Relaxed crystal structures

Y3Zr2N4 (P-3m1), relaxed in rev-vdW-DF2:
{"group": "P-3m1", "cell": {"a": 3.344, "c": 14.013}, "sites": [["Y", "1a", 0, 0, 0], ["Y", "2d", "1/3", "2/3", 0.385], ["Zr", "2d", "1/3", "2/3", 0.8041], ["N", "2c", 0, 0, 0.2847], ["N", "2d", "1/3", "2/3", 0.1029]]}

Sc3Zr2N4 (P-3m1), relaxed in rev-vdW-DF2:
{"group": "P-3m1", "cell": {"a": 3.209, "c": 13.204}, "sites": [["Sc", "1a", 0, 0, 0], ["Sc", "2d", "1/3", "2/3", 0.3911], ["Zr", "2d", "1/3", "2/3", 0.8009], ["N", "2c", 0, 0, 0.2998], ["N", "2d", "1/3", "2/3", 0.0977]]}

Sc3Ti2N4 (P-3m1), relaxed in rev-vdW-DF2:
{"group": "P-3m1", "cell": {"a": 3.087, "c": 12.788}, "sites": [["Sc", "1a", 0, 0, 0], ["Sc", "2d", "1/3", "2/3", 0.3871], ["Ti", "2d", "1/3", "2/3", 0.8028], ["N", "2c", 0, 0, 0.2904], ["N", "2d", "1/3", "2/3", 0.1027]]}

Y3Hf2N4 (P-3m1), relaxed in rev-vdW-DF2:
{"group": "P-3m1", "cell": {"a": 3.32, "c": 14.01}, "sites": [["Y", "1a", 0, 0, 0], ["Y", "2d", "1/3", "2/3", 0.3849], ["Hf", "2d", "1/3", "2/3", 0.8048], ["N", "2c", 0, 0, 0.2804], ["N", "2d", "1/3", "2/3", 0.104]]}

Y3Ti2N4 (P-3m1), relaxed in rev-vdW-DF2:
{"group": "P-3m1", "cell": {"a": 3.235, "c": 13.636}, "sites": [["Y", "1a", 0, 0, 0], ["Y", "2d", "1/3", "2/3", 0.3797], ["Ti", "2d", "1/3", "2/3", 0.8062], ["N", "2c", 0, 0, 0.2763], ["N", "2d", "1/3", "2/3", 0.107]]}

Sc3Hf2N4 (P-3m1), relaxed in rev-vdW-DF2:
{"group": "P-3m1", "cell": {"a": 3.191, "c": 13.118}, "sites": [["Sc", "1a", 0, 0, 0], ["Sc", "2d", "1/3", "2/3", 0.3919], ["Hf", "2d", "1/3", "2/3", 0.8007], ["N", "2c", 0, 0, 0.2968], ["N", "2d", "1/3", "2/3", 0.0992]]}
